Relaxed structures: Pnma IrSi(010) on P63/mmc V2AlC(10-10)

2 cells of IrSi(010) on 2 of V2AlC(10-10), with [100] along [1-210]; the film is strained by +4.9% and +4.2% in the plane and −8.7% along its normal. The learned potential PET-MAD placed the film on the substrate, for up to three pairs of terminations. DFT then relaxed up to 6 Å on each side of the interface, with the rest of the substrate held and the rest of the film rigid, and the same atoms of each slab alone.

The interface (20 Al, 20 C, 32 Ir, 32 Si and 40 V atoms), relaxed in r2SCAN+rVV10:
144
Lattice="5.7595 0 0 0 13.0966 0 0 0 38.4" pbc="T T F"
Al 0.002 9.816 7.186
Al 2.881 9.816 7.186
V 1.446 7.647 7.999
V 4.325 7.647 7.999
V 1.446 11.99 8
V 4.326 11.99 8
C 0.004 0.123 8.512
C 2.884 0.123 8.512
C 0.003 6.417 8.514
C 2.883 6.417 8.514
V 1.443 1.114 9.451
V 4.323 1.114 9.451
V 1.443 5.427 9.455
V 4.323 5.427 9.455
Al 1.44 9.821 9.515
Al 4.32 9.821 9.515
Al 0.003 3.272 10.254
Al 2.883 3.272 10.254
V 0.002 7.655 10.263
V 2.882 7.655 10.263
V 0.003 11.988 10.265
V 2.883 11.988 10.265
C 1.441 0.045 11.102
C 4.321 0.045 11.102
C 1.441 6.504 11.102
C 4.321 6.504 11.102
V 0 1.147 11.946
V 2.88 1.147 11.946
V 0.001 5.403 11.945
V 2.881 5.403 11.945
Al 0 9.82 11.936
Al 2.88 9.82 11.936
Al 1.441 3.274 12.742
Al 4.321 3.274 12.742
V 1.44 7.665 12.73
V 4.32 7.665 12.73
V 1.441 11.982 12.729
V 4.321 11.982 12.729
C 0 0 13.575
C 2.88 0 13.575
C 0 6.548 13.575
C 2.88 6.548 13.575
Al 1.444 9.824 14.403
Al 4.323 9.822 14.403
V 1.442 1.098 14.467
V 4.317 1.097 14.456
V 1.437 5.452 14.456
V 4.322 5.451 14.467
Al 2.876 3.277 14.995
Al 5.756 3.272 14.995
V 0.005 7.693 15.225
V 2.88 7.693 15.217
V 0 11.953 15.217
V 2.885 11.953 15.225
C 1.44 6.64 16.109
C 4.325 6.628 16.104
C 1.445 13.018 16.104
C 4.32 13.005 16.109
V 5.749 1.071 16.924
V 2.869 5.478 16.925
Al 0.021 9.822 16.874
Al 2.9 9.825 16.874
V 2.888 1.008 17.009
V 0.008 5.542 17.01
Al 1.427 3.261 17.137
Al 4.307 3.288 17.136
V 4.307 7.782 17.747
V 1.427 11.866 17.748
V 1.483 7.813 17.793
V 4.363 11.835 17.794
C 2.896 6.727 18.613
C 0.016 12.921 18.614
C 0.008 6.843 18.731
C 2.888 12.805 18.731
Al 2.826 3.289 19.233
Al 5.706 3.264 19.233
V 4.328 0.934 19.298
V 1.456 1.009 19.256
V 4.336 5.543 19.257
V 1.448 5.619 19.298
Si 0.09 7.883 20.399
Si 2.97 11.768 20.4
Ir 4.067 9.588 20.587
Ir 1.188 10.062 20.587
Si 0.142 1.39 21.133
Si 3.022 5.164 21.134
Ir 4.142 3.023 21.233
Ir 1.262 3.531 21.233
Si 2.366 8.627 21.982
Si 5.245 11.023 21.982
Ir 4.15 0.202 22.178
Ir 1.27 6.352 22.179
Ir 4.201 6.936 22.206
Ir 1.321 12.715 22.206
Si 2.385 1.84 22.433
Si 5.265 4.715 22.433
Si 0.239 7.898 23.711
Ir 4.166 9.557 23.696
Ir 1.286 10.094 23.696
Si 3.119 11.753 23.711
Si 0.178 1.207 23.838
Si 3.058 5.347 23.838
Ir 4.154 3.09 23.983
Ir 1.274 3.464 23.983
Ir 4.164 0.254 25.248
Ir 1.284 6.301 25.247
Si 2.363 8.605 25.246
Si 5.244 11.046 25.245
Ir 4.165 6.884 25.32
Ir 1.286 12.768 25.319
Si 2.394 1.918 25.372
Si 5.274 4.636 25.371
Si 0.227 1.292 26.833
Ir 4.154 3.013 26.832
Ir 1.274 3.543 26.832
Si 3.108 5.26 26.833
Si 0.227 7.84 26.833
Ir 4.154 9.562 26.832
Ir 1.274 10.091 26.832
Si 3.108 11.809 26.833
Ir 1.348 6.268 28.249
Ir 1.348 12.817 28.249
Ir 4.224 0.287 28.251
Ir 4.224 6.835 28.251
Si 2.411 1.986 28.354
Si 5.292 4.568 28.352
Si 2.411 8.535 28.354
Si 5.292 11.116 28.352
Si 0.218 1.321 29.896
Ir 4.202 3.034 29.897
Ir 1.322 3.518 29.899
Si 3.099 5.234 29.901
Si 0.218 7.869 29.896
Ir 4.202 9.583 29.897
Ir 1.322 10.067 29.899
Si 3.099 11.782 29.901
Ir 4.228 0.294 31.116
Ir 1.351 6.264 31.115
Ir 4.228 6.842 31.116
Ir 1.351 12.812 31.115
Si 2.397 1.843 31.291
Si 5.278 4.715 31.289
Si 2.397 8.391 31.291
Si 5.278 11.264 31.289

The strained slab of Pnma IrSi(010) alone (32 Ir and 32 Si atoms), relaxed in r2SCAN+rVV10:
64
Lattice="5.7595 0 0 0 13.0966 0 0 0 24" pbc="T T F"
Si 0.165 1.445 6.784
Si 3.045 5.109 6.784
Si 0.165 7.994 6.784
Si 3.045 11.658 6.783
Ir 4.097 2.996 6.966
Ir 1.217 3.559 6.966
Ir 4.097 9.544 6.966
Ir 1.217 10.108 6.966
Si 2.353 1.941 8.136
Si 5.233 4.614 8.136
Si 2.353 8.49 8.136
Si 5.233 11.162 8.136
Ir 4.15 0.273 8.181
Ir 1.271 6.282 8.182
Ir 4.151 6.821 8.182
Ir 1.271 12.83 8.182
Si 0.188 1.292 9.705
Si 3.068 5.263 9.706
Si 0.188 7.841 9.705
Si 3.068 11.811 9.706
Ir 4.138 2.995 9.81
Ir 1.258 3.56 9.81
Ir 4.137 9.544 9.81
Ir 1.258 10.108 9.81
Ir 4.164 0.275 11.234
Si 2.36 1.982 11.221
Si 5.24 4.574 11.22
Ir 1.285 6.281 11.233
Ir 4.164 6.823 11.233
Si 2.36 8.53 11.221
Si 5.24 11.123 11.22
Ir 1.285 12.829 11.233
Si 0.205 1.293 12.75
Ir 4.132 3.014 12.749
Ir 1.252 3.543 12.75
Si 0.205 7.841 12.75
Ir 4.132 9.562 12.749
Ir 1.252 10.092 12.75
Si 3.086 5.261 12.75
Si 3.086 11.81 12.75
Ir 4.202 0.288 14.168
Ir 1.326 6.269 14.167
Ir 4.202 6.836 14.168
Ir 1.326 12.818 14.167
Si 2.39 1.987 14.271
Si 5.271 4.568 14.27
Si 2.39 8.536 14.271
Si 5.271 11.117 14.27
Si 0.196 1.321 15.813
Ir 4.18 3.035 15.814
Ir 1.301 3.519 15.816
Si 3.077 5.235 15.818
Si 0.196 7.87 15.813
Ir 4.18 9.584 15.814
Ir 1.301 10.068 15.816
Si 3.077 11.783 15.818
Ir 4.206 0.295 17.033
Ir 1.329 6.265 17.032
Ir 4.206 6.843 17.033
Ir 1.329 12.813 17.032
Si 2.375 1.844 17.209
Si 5.257 4.716 17.207
Si 2.375 8.392 17.209
Si 5.257 11.265 17.207
